Relaxed structures: CuBO2

In CuBO2, every B atom was replaced by Al or P. Each began in the structure of CuBO2, and the atoms and the lattice relaxed within its symmetry.

CuBO2 (I-42d), relaxed in optB88-vdW (VASP):
{"group": "I-42d", "cell": {"a": 4.357, "c": 6.909}, "sites": [["B", "4b", 0, 0, 0.5], ["Cu", "4a", 0, 0, 0], ["O", "8d", 0.1301, 0.75, 0.625]]}

CuBO2 (I-42d), relaxed in MS0 (VASP):
{"group": "I-42d", "cell": {"a": 4.317, "c": 6.885}, "sites": [["B", "4b", 0, 0, 0.5], ["Cu", "4a", 0, 0, 0], ["O", "8d", 0.1311, 0.75, 0.625]]}

CuBO2 (I-42d), relaxed in HISS (our DFT code):
{"group": "I-42d", "cell": {"a": 4.325, "c": 6.8}, "sites": [["B", "4b", 0, 0, 0.5], ["Cu", "4a", 0, 0, 0], ["O", "8d", 0.1286, 0.75, 0.625]]}

CuAlO2 (I-42d), unstable to distortion according to a learned potential, relaxed in r2SCAN+D3(BJ)-ATM (our DFT code):
{"group": "I-42d", "cell": {"a": 4.538, "c": 8.418}, "sites": [["Al", "4b", 0, 0, 0.5], ["Cu", "4a", 0, 0, 0], ["O", "8d", 0.1856, 0.75, 0.625]]}

CuAlO2 (I-42d), unstable to distortion according to a learned potential, relaxed in HISS (our DFT code):
{"group": "I-42d", "cell": {"a": 4.564, "c": 8.388}, "sites": [["Al", "4b", 0, 0, 0.5], ["Cu", "4a", 0, 0, 0], ["O", "8d", 0.1812, 0.75, 0.625]]}

CuPO2 (I-42d), unstable to distortion according to a learned potential, relaxed in PBEsol (our DFT code):
{"group": "I-42d", "cell": {"a": 4.086, "c": 10.838}, "sites": [["Cu", "4a", 0, 0, 0], ["O", "8d", 0.218, 0.75, 0.625], ["P", "4b", 0, 0, 0.5]]}

CuPO2 (I-42d), unstable to distortion according to a learned potential, relaxed in optB88-vdW (VASP):
{"group": "I-42d", "cell": {"a": 4.237, "c": 10.752}, "sites": [["Cu", "4a", 0, 0, 0], ["O", "8d", 0.2167, 0.75, 0.625], ["P", "4b", 0, 0, 0.5]]}

CuPO2 (I-42d), unstable to distortion according to a learned potential, relaxed in MS0 (VASP):
{"group": "I-42d", "cell": {"a": 4.096, "c": 10.945}, "sites": [["Cu", "4a", 0, 0, 0], ["O", "8d", 0.216, 0.75, 0.625], ["P", "4b", 0, 0, 0.5]]}

CuPO2 (I-42d), unstable to distortion according to a learned potential, relaxed in r2SCAN+D3(BJ)-ATM (our DFT code):
{"group": "I-42d", "cell": {"a": 4.099, "c": 10.862}, "sites": [["Cu", "4a", 0, 0, 0], ["O", "8d", 0.2139, 0.75, 0.625], ["P", "4b", 0, 0, 0.5]]}

CuPO2 (I-42d), unstable to distortion according to a learned potential, relaxed in HISS (our DFT code) (doubtful: it relaxed to a cell whose proportions differ from the given one's by over 8%):
{"group": "I-42d", "cell": {"a": 4.325, "c": 10.282}, "sites": [["Cu", "4a", 0, 0, 0], ["O", "8d", 0.1983, 0.75, 0.625], ["P", "4b", 0, 0, 0.5]]}

CuPO2 (I-42d), unstable to distortion according to a learned potential, relaxed in HSE06 (our DFT code) (doubtful: it relaxed to a cell whose proportions differ from the given one's by over 8%):
{"group": "I-42d", "cell": {"a": 4.326, "c": 10.331}, "sites": [["Cu", "4a", 0, 0, 0], ["O", "8d", 0.1994, 0.75, 0.625], ["P", "4b", 0, 0, 0.5]]}

CuPO2 (I-42d), unstable to distortion according to a learned potential, relaxed in LDA (CP2K):
{"group": "I-42d", "cell": {"a": 4.037, "c": 10.831}, "sites": [["Cu", "4a", 0, 0, 0], ["O", "8d", 0.2204, 0.75, 0.625], ["P", "4b", 0, 0, 0.5]]}

CuPO2 (I-42d), held on the lattice of CuBO2, relaxed in r2SCAN (our DFT code):
{"group": "I-42d", "cell": {"a": 4.326, "c": 6.856}, "sites": [["Cu", "4a", 0, 0, 0], ["O", "8d", 0.229, 0.75, 0.625], ["P", "4b", 0, 0, 0.5]]}

CuPO2 (I-42d), held on the lattice of CuBO2, relaxed in PBEsol (our DFT code):
{"group": "I-42d", "cell": {"a": 4.298, "c": 6.89}, "sites": [["Cu", "4a", 0, 0, 0], ["O", "8d", 0.231, 0.75, 0.625], ["P", "4b", 0, 0, 0.5]]}

CuPO2 (I-42d), held on the lattice of CuBO2, relaxed in r2SCAN+D3(BJ)-ATM (our DFT code):
{"group": "I-42d", "cell": {"a": 4.317, "c": 6.841}, "sites": [["Cu", "4a", 0, 0, 0], ["O", "8d", 0.2286, 0.75, 0.625], ["P", "4b", 0, 0, 0.5]]}

CuPO2 (I-42d), held on the lattice of CuBO2, relaxed in HISS (our DFT code):
{"group": "I-42d", "cell": {"a": 4.325, "c": 6.8}, "sites": [["Cu", "4a", 0, 0, 0], ["O", "8d", 0.2216, 0.75, 0.625], ["P", "4b", 0, 0, 0.5]]}

CuPO2 (I-42d), held on the lattice of CuBO2, relaxed in HSE06 (our DFT code):
{"group": "I-42d", "cell": {"a": 4.342, "c": 6.815}, "sites": [["Cu", "4a", 0, 0, 0], ["O", "8d", 0.2241, 0.75, 0.625], ["P", "4b", 0, 0, 0.5]]}

CuPO2 (I-42d), held on the lattice of CuBO2, relaxed in LDA (CP2K):
{"group": "I-42d", "cell": {"a": 4.261, "c": 6.866}, "sites": [["Cu", "4a", 0, 0, 0], ["O", "8d", 0.2309, 0.75, 0.625], ["P", "4b", 0, 0, 0.5]]}
